Relaxed structures from a DFT study of a Si dangling bond (backed by three C) near the interface of SiO2 on the polar faces of 4H-SiC

They can include metastable forms and reference structures, such as a clean host or a free molecule. Learned potentials proposed many of the starting structures, and made any amorphous part.

A reaction's end (C91H9O63Si120, charge +1), relaxed in r2SCAN:
283
Lattice="11.0972 0 0 -0.4268 11.089 0 -0.8096 0.6209 25.9901" pbc="T T T"
C 4.063 4.635 0.501
C 4.933 1.634 0.642
C 3.173 7.625 0.622
C 7.962 1.04 0.73
C 0.974 5.301 0.721
C 6.16 6.863 0.695
C 8.279 9.026 0.697
C 10.852 0.111 0.757
C 1.887 2.382 0.753
C 10.015 3.05 0.778
C 7.034 3.889 0.772
C 9.185 6.066 0.809
C 0.185 8.288 0.797
C 5.305 9.815 0.778
C 2.319 10.559 0.751
Si 3.627 2.898 1.225
Si 2.756 5.853 1.161
Si 6.597 2.174 1.339
Si 5.74 5.13 1.286
Si 7.856 7.32 1.344
Si 4.88 8.084 1.325
Si 1.898 8.818 1.334
Si 7.035 10.32 1.26
Si 1.461 0.66 1.369
Si 0.607 3.578 1.373
Si 8.739 4.316 1.381
Si -0.223 6.585 1.427
Si 9.985 9.498 1.368
Si 4.035 11.042 1.353
Si 9.635 1.364 1.486
C 2.752 5.843 3.122
C 6.596 2.151 3.23
C 3.621 2.898 3.158
C 5.73 5.111 3.191
C 7.878 7.318 3.231
C 4.88 8.071 3.213
C 1.907 8.805 3.227
C 7.036 10.311 3.187
C 4.036 11.035 3.236
C 1.47 0.668 3.254
C 9.603 1.387 3.325
C 0.62 3.609 3.257
C 8.737 4.356 3.258
C -0.22 6.571 3.285
C 10.002 9.52 3.254
Si 3.186 1.178 3.846
Si 5.311 3.386 3.833
Si 2.342 4.126 3.811
Si 7.44 5.594 3.846
Si 4.45 6.34 3.815
Si 1.499 7.072 3.843
Si 6.594 8.57 3.828
Si 6.173 0.428 3.851
Si 0.212 1.895 3.91
Si 8.3 2.632 3.881
Si 10.447 4.843 3.883
Si 9.584 7.803 3.88
Si 3.608 9.306 3.856
Si 0.621 10.026 3.871
Si 8.728 10.75 3.889
C 6.172 0.417 5.75
C 5.314 3.381 5.74
C 2.344 4.126 5.731
C 7.444 5.596 5.745
C 4.455 6.343 5.726
C 1.494 7.073 5.746
C 6.593 8.564 5.735
C 3.186 1.173 5.755
C 0.202 1.898 5.79
C 8.299 2.632 5.768
C 10.444 4.85 5.769
C 9.587 7.807 5.77
C 3.609 9.303 5.757
C 0.623 10.03 5.772
C 8.727 10.754 5.777
Si 1.484 0.67 6.393
Si 9.58 1.396 6.377
Si 6.587 2.138 6.369
Si 3.614 2.894 6.376
Si 0.641 3.629 6.372
Si 8.729 4.362 6.366
Si 5.731 5.111 6.353
Si 2.764 5.844 6.374
Si -0.215 6.579 6.366
Si 7.867 7.327 6.358
Si 4.886 8.067 6.364
Si 1.909 8.798 6.382
Si 10.013 9.531 6.393
Si 7.017 10.277 6.387
Si 4.039 11.026 6.38
C 5.728 5.114 8.245
C 7.866 7.333 8.245
C 1.481 0.674 8.289
C 9.578 1.394 8.258
C 6.582 2.129 8.26
C 3.614 2.889 8.283
C 0.645 3.63 8.26
C 8.732 4.36 8.255
C 2.761 5.844 8.283
C -0.211 6.583 8.255
C 4.889 8.066 8.267
C 1.908 8.799 8.283
C 10.014 9.536 8.287
C 7.016 10.281 8.287
C 4.037 11.023 8.283
Si 10.04 3.108 8.845
Si 6.992 3.86 8.834
Si 9.164 6.114 8.83
Si 7.874 0.919 8.908
Si 4.881 1.654 8.929
Si 1.912 2.404 8.916
Si 4.036 4.611 8.913
Si 1.056 5.347 8.904
Si 6.166 6.834 8.887
Si 3.192 7.569 8.912
Si 0.2 8.302 8.902
Si 8.298 9.048 8.902
Si 5.31 9.787 8.917
Si 2.334 10.528 8.907
Si -0.661 11.27 8.9
C 10.05 3.096 10.718
C 6.985 3.851 10.693
C 9.165 6.114 10.696
C 7.875 0.924 10.827
C 1.908 2.414 10.833
C 4.04 4.614 10.829
C 1.057 5.341 10.833
C 6.17 6.834 10.793
C 3.197 7.573 10.826
C 0.195 8.293 10.814
C 8.297 9.048 10.806
C 5.31 9.789 10.829
C 2.329 10.533 10.8
C -0.665 11.28 10.798
C 4.874 1.656 10.866
Si 8.73 4.348 11.102
Si 1.475 0.679 11.406
Si 9.584 1.422 11.445
Si 6.595 2.162 11.437
Si 0.604 3.618 11.444
Si 5.773 5.098 11.392
Si -0.25 6.549 11.381
Si 7.882 7.303 11.395
Si 1.909 8.813 11.415
Si 10.012 9.555 11.396
Si 7.018 10.282 11.445
Si 3.6 2.909 11.5
Si 2.774 5.851 11.456
Si 4.906 8.067 11.467
Si 4.022 11.005 11.478
C 8.711 4.316 12.837
C 1.482 0.685 13.267
C 5.821 5.084 13.28
C -0.223 6.695 13.309
C 7.913 7.27 13.305
C 1.912 8.848 13.291
C 10.017 9.605 13.268
C 7.019 10.283 13.339
C 9.572 1.456 13.438
C 6.584 2.168 13.378
C 0.57 3.61 13.423
C 2.794 5.872 13.369
C 4.926 8.064 13.417
C 4.021 10.997 13.406
C 3.571 2.937 13.474
Si 7.629 5.435 13.817
Si 8.284 2.817 13.878
Si 10.106 4.487 13.935
Si 4.569 6.309 13.939
Si 1.521 7.157 13.905
Si 9.572 7.91 13.858
Si 0.628 10.065 13.898
Si 8.717 10.791 13.948
Si 6.16 0.423 13.979
Si 3.164 1.159 13.977
Si 0.228 1.843 14.008
Si 5.332 3.421 13.976
Si 6.662 8.533 13.984
Si 3.581 9.246 14.05
Si 2.25 4.214 14.07
H -0.336 6.062 14.247
C 8.657 4.308 15.192
H 1.288 7.177 15.344
O 9.543 7.976 15.489
O 0.677 10.219 15.543
O 6.058 0.442 15.591
O 2.957 1.036 15.606
O 5.512 3.629 15.604
O 4.8 6.168 15.565
O 6.993 8.57 15.614
O 8.73 10.534 15.579
O 0.43 1.657 15.664
O 1.959 4.507 15.674
O 3.332 8.951 15.659
Si 1.538 0.547 16.247
Si 8.482 9.028 16.164
H 8.65 4.316 16.278
Si 5.183 4.916 16.539
H 10.4 1.755 17.125
Si 2.389 5.145 17.121
O 2.441 6.761 17.097
Si 3.086 8.256 17.129
Si 6.223 0.748 17.161
O 7.45 1.787 17.316
O 3.867 4.567 17.405
O 6.274 5.284 17.662
O 8.762 8.965 17.723
O 4.883 1.449 17.756
O 4.551 8.18 17.788
O 1.224 11.511 17.842
O 6.091 10.401 17.864
O 10.006 1.516 17.974
O 2.095 9.119 18.071
O 1.493 4.59 18.343
Si 8.598 2.152 18.4
O 8.725 3.777 18.509
Si 5.583 9.069 18.647
O 8.952 6.482 18.696
Si 8.394 7.986 18.959
Si 1.477 10.329 18.961
O 6.782 8.065 19.053
Si 4.553 2.214 19.156
O 2.992 2.608 19.274
Si 5.888 5.039 19.266
O 5.492 3.482 19.406
Si 8.71 5.077 19.487
O 0.057 10.016 19.649
Si 1.881 3.704 19.668
H 4.833 5.933 19.732
O 8.14 1.457 19.785
O 4.846 9.561 19.979
O 7.235 5.23 20.14
O 0.528 2.993 20.202
O 2.501 10.671 20.185
O 4.963 1.166 20.305
O 9.05 8.583 20.291
O 9.811 4.868 20.64
Si 4.056 10.767 20.687
Si 10.091 9.696 20.828
O 2.437 4.655 20.884
Si 8.662 1.169 21.287
Si -0.514 3.602 21.302
O 9.248 10.991 21.307
O 9.517 2.48 21.727
O 1.053 6.705 21.751
O -0.223 9.037 22.08
O 7.347 0.932 22.218
Si 1.652 5.256 22.18
O 4.524 10.661 22.232
O 0.412 4.223 22.499
Si 0.197 7.643 22.759
Si 5.623 11.522 23.077
O 9.967 6.802 23.199
O 2.534 5.521 23.51
O 5.218 1.57 23.833
O 1.145 7.918 24.049
O 8.835 4.463 24.095
O 4.108 3.703 24.219
O 9.768 2.034 24.312
O 5.086 5.99 24.309
O 3.94 8.182 24.265
O 6.683 8.246 24.274
O 2.392 10.118 24.329
O 8.711 10.376 24.327
O 6.161 10.653 24.315
O 0.001 11.236 24.327
O 2.619 1.587 24.363
Si 9.592 5.881 24.467
Si 3.683 5.179 24.604
Si 4.072 2.207 24.747
Si 5.326 7.514 24.815
Si 2.446 8.563 24.762
Si 7.32 9.669 24.833
Si 1.5 11.32 24.897
Si 9.634 11.627 24.881
Si 8.8 3.124 25.039
O 7.447 2.142 25.321
O -0.091 5.665 25.281
O 8.552 6.768 25.352
H 0.996 3.014 25.648
H 6.257 4.498 25.667
H -0.644 8.862 25.692
H 4.462 10.446 25.675

A reaction's end (C91H9O63Si120, charge +1), relaxed in r2SCAN:
283
Lattice="11.0972 0 0 -0.4268 11.089 0 -0.8096 0.6209 25.9901" pbc="T T T"
C 4.06 4.632 0.5
C 4.93 1.631 0.641
C 3.17 7.623 0.622
C 7.959 1.038 0.73
C 0.971 5.298 0.721
C 6.157 6.861 0.695
C 8.275 9.024 0.696
C 10.849 0.109 0.756
C 1.884 2.379 0.753
C 10.012 3.048 0.778
C 7.031 3.887 0.772
C 9.182 6.064 0.808
C 0.182 8.286 0.797
C 5.302 9.813 0.778
C 2.316 10.557 0.751
Si 3.624 2.895 1.224
Si 2.753 5.85 1.161
Si 6.594 2.172 1.339
Si 5.737 5.127 1.285
Si 7.852 7.318 1.343
Si 4.876 8.082 1.324
Si 1.895 8.815 1.334
Si 7.032 10.318 1.261
Si 1.458 0.658 1.369
Si 0.604 3.576 1.373
Si 8.736 4.314 1.38
Si -0.226 6.582 1.426
Si 9.982 9.497 1.368
Si 4.031 11.04 1.353
Si 9.632 1.361 1.485
C 2.749 5.841 3.121
C 6.592 2.148 3.23
C 3.618 2.895 3.158
C 5.726 5.109 3.19
C 7.874 7.316 3.23
C 4.876 8.069 3.213
C 1.903 8.802 3.227
C 7.032 10.309 3.187
C 4.032 11.033 3.236
C 1.467 0.665 3.254
C 9.6 1.385 3.324
C 0.617 3.606 3.257
C 8.734 4.353 3.257
C -0.223 6.569 3.284
C 9.998 9.518 3.254
Si 3.183 1.175 3.847
Si 5.308 3.384 3.832
Si 2.339 4.123 3.812
Si 7.436 5.591 3.845
Si 4.447 6.338 3.814
Si 1.495 7.069 3.842
Si 6.589 8.568 3.828
Si 6.168 0.426 3.852
Si 0.209 1.892 3.911
Si 8.296 2.629 3.88
Si 10.443 4.841 3.882
Si 9.58 7.801 3.879
Si 3.604 9.304 3.857
Si 0.617 10.023 3.871
Si 8.724 10.748 3.889
C 5.311 3.378 5.739
C 2.341 4.124 5.731
C 7.44 5.593 5.742
C 4.452 6.341 5.726
C 1.491 7.071 5.746
C 6.586 8.563 5.735
C 6.166 0.414 5.752
C 3.182 1.17 5.757
C 0.2 1.893 5.792
C 8.295 2.629 5.766
C 10.441 4.847 5.766
C 9.582 7.805 5.768
C 3.604 9.301 5.759
C 0.62 10.027 5.773
C 8.722 10.752 5.776
Si 1.481 0.665 6.397
Si 9.576 1.393 6.378
Si 6.583 2.135 6.37
Si 3.612 2.891 6.376
Si 0.638 3.626 6.372
Si 8.725 4.358 6.364
Si 5.728 5.109 6.352
Si 2.761 5.843 6.375
Si -0.219 6.576 6.363
Si 7.861 7.325 6.355
Si 4.881 8.064 6.365
Si 1.905 8.796 6.382
Si 10.008 9.529 6.391
Si 7.012 10.276 6.388
Si 4.033 11.024 6.385
C 8.728 4.356 8.248
C 5.726 5.112 8.243
C -0.216 6.582 8.249
C 7.858 7.332 8.238
C 1.479 0.668 8.299
C 9.574 1.392 8.257
C 6.579 2.126 8.26
C 3.613 2.885 8.283
C 0.642 3.628 8.256
C 2.759 5.843 8.285
C 4.881 8.064 8.273
C 1.903 8.796 8.287
C 10.008 9.535 8.285
C 7.011 10.28 8.287
C 4.029 11.019 8.295
Si 10.037 3.107 8.846
Si 6.99 3.857 8.834
Si 9.156 6.112 8.821
Si 7.872 0.919 8.911
Si 4.881 1.652 8.934
Si 1.91 2.404 8.916
Si 4.035 4.607 8.909
Si 1.05 5.345 8.902
Si 6.162 6.831 8.886
Si 3.184 7.568 8.917
Si 0.193 8.3 8.895
Si 8.291 9.046 8.898
Si 5.307 9.784 8.92
Si 2.327 10.518 8.92
Si -0.668 11.269 8.903
C 10.049 3.098 10.714
C 6.982 3.848 10.691
C 9.154 6.118 10.675
C 7.876 0.925 10.829
C 1.909 2.415 10.828
C 4.042 4.607 10.823
C 1.05 5.343 10.82
C 6.162 6.832 10.791
C 0.182 8.294 10.806
C 8.29 9.047 10.799
C 5.308 9.785 10.832
C 2.318 10.512 10.84
C -0.671 11.279 10.801
C 4.877 1.648 10.873
C 3.183 7.572 10.853
Si 8.727 4.353 11.105
Si 1.465 0.691 11.402
Si 5.773 5.093 11.393
Si 2.768 5.829 11.441
Si -0.271 6.551 11.384
Si 7.879 7.302 11.39
Si 1.871 8.785 11.409
Si 9.999 9.552 11.389
Si 7.019 10.284 11.444
Si 9.582 1.431 11.454
Si 6.604 2.166 11.454
Si 3.603 2.9 11.498
Si 0.601 3.623 11.453
Si 4.907 8.065 11.469
Si 4.027 10.999 11.485
C 8.734 4.339 12.832
C 1.477 0.721 13.261
C 5.819 5.084 13.277
C -0.3 6.527 13.292
C 7.91 7.275 13.292
C 10.006 9.57 13.263
C 7.02 10.285 13.338
C 9.583 1.461 13.443
C 6.621 2.183 13.393
C 0.566 3.639 13.415
C 2.805 5.831 13.351
C 4.935 8.056 13.42
C 1.885 8.82 13.382
C 4.03 10.992 13.413
C 3.591 2.918 13.47
Si 7.638 5.441 13.811
Si 8.351 2.884 13.896
Si 10.183 4.782 13.864
Si 4.572 6.299 13.941
Si 1.404 6.913 13.877
Si 9.597 7.824 13.861
Si 0.545 10.159 13.872
Si 8.716 10.792 13.946
Si 6.181 0.442 13.982
Si 3.172 1.156 13.978
Si 0.216 1.903 14.008
Si 5.354 3.418 13.978
Si 6.681 8.531 13.978
Si 2.257 4.169 14.057
Si 3.641 9.248 14.065
H 1.596 8.622 14.449
C 8.718 4.411 15.163
H 1.274 7.083 15.325
O 9.561 7.963 15.489
O 0.65 10.248 15.518
O 6.055 0.433 15.594
O 2.959 1.026 15.605
O 5.512 3.631 15.608
O 4.793 6.168 15.567
O 7.005 8.563 15.609
O 8.741 10.525 15.574
O 0.44 1.69 15.664
O 1.997 4.49 15.664
O 3.321 8.945 15.662
Si 1.53 0.572 16.245
H 8.701 4.453 16.249
Si 8.499 9.015 16.154
Si 5.191 4.919 16.542
H 10.405 1.796 17.125
Si 2.398 5.135 17.114
O 2.437 6.757 17.084
Si 3.091 8.246 17.141
Si 6.225 0.75 17.161
O 7.45 1.789 17.314
O 3.879 4.576 17.418
O 6.28 5.291 17.666
O 8.769 8.961 17.716
O 4.884 1.451 17.755
O 4.558 8.176 17.787
O 1.221 11.506 17.835
O 6.091 10.403 17.867
O 10.009 1.524 17.963
O 2.096 9.116 18.068
O 1.496 4.583 18.332
Si 8.601 2.155 18.396
O 8.725 3.778 18.514
Si 5.59 9.069 18.649
O 8.956 6.482 18.697
Si 8.401 7.986 18.954
Si 1.477 10.329 18.959
O 6.788 8.067 19.052
Si 4.557 2.216 19.155
O 2.994 2.607 19.274
Si 5.892 5.041 19.267
O 5.496 3.484 19.407
Si 8.712 5.078 19.487
O 0.06 10.015 19.648
Si 1.882 3.704 19.663
H 4.838 5.934 19.737
O 8.145 1.452 19.779
O 4.843 9.557 19.977
O 7.239 5.233 20.142
O 0.53 2.992 20.197
O 2.504 10.674 20.178
O 4.968 1.165 20.302
O 9.054 8.584 20.288
O 9.815 4.871 20.64
Si 4.058 10.767 20.684
Si 10.092 9.696 20.827
O 2.436 4.658 20.877
Si 8.663 1.169 21.282
Si -0.512 3.602 21.298
O 9.251 10.991 21.307
O 9.518 2.48 21.723
O 1.051 6.704 21.75
O -0.222 9.036 22.08
O 7.348 0.931 22.214
Si 1.652 5.255 22.176
O 4.524 10.661 22.229
O 0.415 4.22 22.497
Si 0.196 7.641 22.759
Si 5.623 11.522 23.075
O 9.965 6.799 23.198
O 2.535 5.52 23.506
O 5.217 1.57 23.83
O 1.142 7.914 24.049
O 8.832 4.461 24.094
O 4.104 3.7 24.218
O 9.764 2.031 24.311
O 5.084 5.987 24.309
O 3.937 8.18 24.265
O 6.679 8.245 24.274
O 2.388 10.115 24.329
O 8.709 10.373 24.327
O 6.161 10.653 24.312
O -0.002 11.235 24.326
O 2.618 1.583 24.362
Si 9.59 5.879 24.466
Si 3.68 5.177 24.603
Si 4.071 2.205 24.746
Si 5.323 7.511 24.815
Si 2.443 8.56 24.762
Si 7.318 9.667 24.832
Si 1.498 11.317 24.896
Si 9.632 11.625 24.88
Si 8.797 3.122 25.038
O 7.444 2.139 25.321
O -0.094 5.662 25.281
O 8.55 6.766 25.35
H 0.993 3.011 25.647
H 6.253 4.497 25.667
H -0.648 8.859 25.691
H 4.459 10.444 25.675

A reaction's end (C91H9O63Si120, charge +1), relaxed in r2SCAN:
283
Lattice="11.0972 0 0 -0.4268 11.089 0 -0.8096 0.6209 25.9901" pbc="T T T"
C 4.061 4.635 0.502
C 4.93 1.635 0.641
C 3.17 7.626 0.621
C 7.959 1.042 0.729
C 0.971 5.302 0.72
C 6.157 6.864 0.695
C 8.275 9.028 0.696
C 10.85 0.113 0.755
C 1.885 2.383 0.753
C 10.012 3.052 0.777
C 7.032 3.891 0.772
C 9.182 6.068 0.808
C 0.182 8.29 0.796
C 5.302 9.817 0.777
C 2.316 10.561 0.75
Si 3.625 2.899 1.225
Si 2.753 5.854 1.16
Si 6.594 2.176 1.339
Si 5.738 5.131 1.286
Si 7.853 7.322 1.343
Si 4.876 8.086 1.324
Si 1.895 8.819 1.333
Si 7.032 10.322 1.259
Si 1.458 0.662 1.369
Si 0.604 3.58 1.373
Si 8.737 4.318 1.381
Si -0.226 6.586 1.426
Si 9.982 9.5 1.367
Si 4.031 11.044 1.352
Si 9.632 1.366 1.485
C 2.749 5.845 3.121
C 6.593 2.153 3.23
C 3.619 2.9 3.158
C 5.727 5.113 3.191
C 7.875 7.32 3.23
C 4.877 8.073 3.212
C 1.904 8.807 3.226
C 7.033 10.313 3.185
C 4.033 11.038 3.236
C 1.467 0.67 3.254
C 9.601 1.39 3.323
C 0.618 3.611 3.256
C 8.734 4.358 3.258
C -0.222 6.573 3.283
C 9.999 9.522 3.253
Si 3.183 1.181 3.847
Si 5.308 3.389 3.833
Si 2.339 4.128 3.812
Si 7.437 5.595 3.846
Si 4.447 6.343 3.814
Si 1.496 7.074 3.842
Si 6.59 8.573 3.826
Si 6.169 0.43 3.85
Si 0.209 1.898 3.911
Si 8.297 2.634 3.88
Si 10.444 4.846 3.882
Si 9.581 7.806 3.879
Si 3.605 9.309 3.855
Si 0.618 10.028 3.87
Si 8.725 10.752 3.887
C 6.168 0.419 5.749
C 5.311 3.383 5.741
C 2.342 4.129 5.733
C 7.44 5.597 5.744
C 4.452 6.346 5.727
C 1.492 7.076 5.745
C 6.589 8.568 5.732
C 3.183 1.177 5.758
C 0.2 1.901 5.792
C 8.295 2.634 5.766
C 10.442 4.852 5.767
C 9.584 7.809 5.767
C 3.606 9.307 5.756
C 0.621 10.033 5.771
C 8.723 10.758 5.773
Si 1.48 0.673 6.395
Si 9.578 1.398 6.377
Si 6.584 2.14 6.369
Si 3.612 2.898 6.381
Si 0.639 3.633 6.375
Si 8.726 4.362 6.364
Si 5.727 5.113 6.355
Si 2.761 5.848 6.374
Si -0.217 6.58 6.364
Si 7.863 7.33 6.353
Si 4.883 8.071 6.361
Si 1.906 8.802 6.38
Si 10.009 9.535 6.389
Si 7.014 10.281 6.385
Si 4.036 11.03 6.381
C 8.73 4.36 8.248
C 5.723 5.115 8.25
C 7.86 7.337 8.236
C 1.478 0.677 8.292
C 9.576 1.397 8.257
C 6.58 2.13 8.259
C 3.613 2.894 8.293
C 0.645 3.636 8.264
C 2.758 5.85 8.286
C -0.214 6.585 8.251
C 4.885 8.07 8.266
C 1.905 8.804 8.28
C 10.009 9.541 8.28
C 7.014 10.285 8.284
C 4.033 11.027 8.286
Si 10.039 3.111 8.847
Si 6.993 3.859 8.832
Si 9.157 6.116 8.82
Si 7.874 0.923 8.91
Si 4.882 1.658 8.936
Si 1.909 2.406 8.923
Si 4.03 4.617 8.92
Si 1.054 5.353 8.91
Si 6.163 6.836 8.881
Si 3.187 7.576 8.906
Si 0.194 8.308 8.893
Si 8.294 9.051 8.896
Si 5.309 9.792 8.914
Si 2.33 10.531 8.909
Si -0.666 11.272 8.902
C 10.054 3.1 10.715
C 6.985 3.847 10.688
C 9.153 6.119 10.674
C 7.878 0.927 10.827
C 1.907 2.416 10.837
C 1.057 5.356 10.849
C 6.163 6.832 10.786
C 3.192 7.589 10.832
C 0.187 8.302 10.791
C 8.292 9.049 10.798
C 5.309 9.792 10.826
C 2.324 10.534 10.804
C -0.67 11.279 10.801
C 4.877 1.658 10.875
C 4.028 4.627 10.861
Si 8.732 4.353 11.105
Si 1.467 0.681 11.41
Si 5.782 5.092 11.382
Si 2.765 5.886 11.439
Si -0.276 6.57 11.381
Si 7.877 7.304 11.385
Si 1.885 8.817 11.407
Si 10.006 9.551 11.395
Si 7.02 10.286 11.44
Si 9.586 1.429 11.453
Si 6.605 2.163 11.453
Si 3.596 2.901 11.51
Si 0.605 3.622 11.463
Si 4.91 8.072 11.456
Si 4.019 11.002 11.479
C 8.747 4.328 12.832
C 1.474 0.68 13.271
C 5.855 5.049 13.263
C -0.337 6.529 13.286
C 7.884 7.269 13.288
C 1.864 8.804 13.289
C 10.006 9.562 13.27
C 7.019 10.283 13.333
C 9.582 1.451 13.44
C 6.62 2.167 13.391
C 0.564 3.622 13.425
C 4.923 8.054 13.407
C 4.016 10.968 13.406
C 3.584 2.909 13.481
C 2.802 5.837 13.451
Si 7.661 5.43 13.81
Si 8.354 2.87 13.894
Si 10.19 4.776 13.87
Si 4.714 6.298 13.928
Si 1.263 7.164 13.889
Si 9.558 7.83 13.855
Si 0.6 10.064 13.894
Si 8.722 10.782 13.944
Si 6.166 0.421 13.978
Si 3.162 1.13 13.976
Si 0.219 1.865 14.009
Si 5.356 3.393 13.981
Si 6.667 8.542 13.974
Si 3.552 9.212 14.043
Si 2.236 4.127 14.093
H 2.821 6.386 14.427
C 8.721 4.403 15.164
H 1.203 7.159 15.346
O 9.527 7.949 15.485
O 0.665 10.21 15.539
O 6.048 0.428 15.591
O 2.957 1.014 15.606
O 5.522 3.62 15.607
O 4.853 6.16 15.556
O 6.984 8.57 15.606
O 3.31 8.918 15.649
O 8.732 10.522 15.575
O 0.435 1.659 15.666
O 1.984 4.462 15.691
Si 1.53 0.539 16.243
H 8.701 4.446 16.25
Si 8.481 9.015 16.154
Si 5.213 4.903 16.548
O 2.443 6.738 17.042
H 10.404 1.764 17.119
Si 2.4 5.122 17.13
Si 3.074 8.241 17.126
Si 6.223 0.74 17.157
O 7.453 1.774 17.311
O 3.89 4.577 17.411
O 6.293 5.271 17.677
O 8.756 8.955 17.715
O 4.887 1.451 17.753
O 4.538 8.167 17.784
O 1.228 11.492 17.838
O 6.078 10.391 17.864
O 10.013 1.518 17.968
O 2.076 9.088 18.071
Si 8.602 2.147 18.393
O 1.51 4.589 18.36
O 8.724 3.77 18.512
Si 5.577 9.055 18.643
O 8.953 6.475 18.698
O 6.776 8.05 19.041
Si 8.39 7.978 18.952
Si 1.47 10.312 18.957
Si 4.56 2.204 19.158
O 2.999 2.601 19.278
Si 5.899 5.027 19.279
O 5.497 3.472 19.418
Si 8.716 5.069 19.488
O 0.051 10.006 19.646
Si 1.89 3.694 19.683
H 4.844 5.923 19.741
O 8.142 1.448 19.778
O 4.843 9.54 19.98
O 0.536 2.982 20.21
O 7.245 5.22 20.153
O 2.501 10.651 20.177
O 4.965 1.147 20.299
O 9.038 8.582 20.286
O 9.823 4.863 20.635
Si 4.055 10.749 20.684
Si 10.083 9.69 20.824
O 2.443 4.644 20.899
Si 8.658 1.165 21.281
Si -0.512 3.595 21.304
O 9.246 10.986 21.307
O 9.514 2.475 21.723
O 1.052 6.697 21.753
O -0.228 9.029 22.074
O 7.342 0.928 22.212
Si 1.65 5.249 22.189
O 4.521 10.651 22.23
O 0.41 4.215 22.505
Si 0.195 7.639 22.757
Si 5.618 11.518 23.073
O 9.964 6.798 23.197
O 2.528 5.519 23.52
O 5.211 1.567 23.826
O 1.142 7.919 24.046
O 8.83 4.464 24.094
O 4.11 3.703 24.219
O 9.763 2.035 24.311
O 5.083 5.991 24.309
O 3.937 8.184 24.264
O 6.679 8.247 24.273
O 2.388 10.119 24.328
O 8.708 10.377 24.326
O 6.159 10.655 24.313
O -0.002 11.239 24.325
O 2.615 1.589 24.362
Si 9.588 5.88 24.467
Si 3.682 5.179 24.608
Si 4.07 2.207 24.745
Si 5.322 7.515 24.815
Si 2.442 8.564 24.76
Si 7.317 9.67 24.832
Si 1.497 11.322 24.896
Si 9.631 11.628 24.88
Si 8.795 3.125 25.038
O 7.442 2.144 25.321
O -0.095 5.666 25.281
O 8.549 6.769 25.35
H 0.994 3.016 25.647
H 6.253 4.5 25.667
H -0.647 8.864 25.69
H 4.458 10.448 25.674
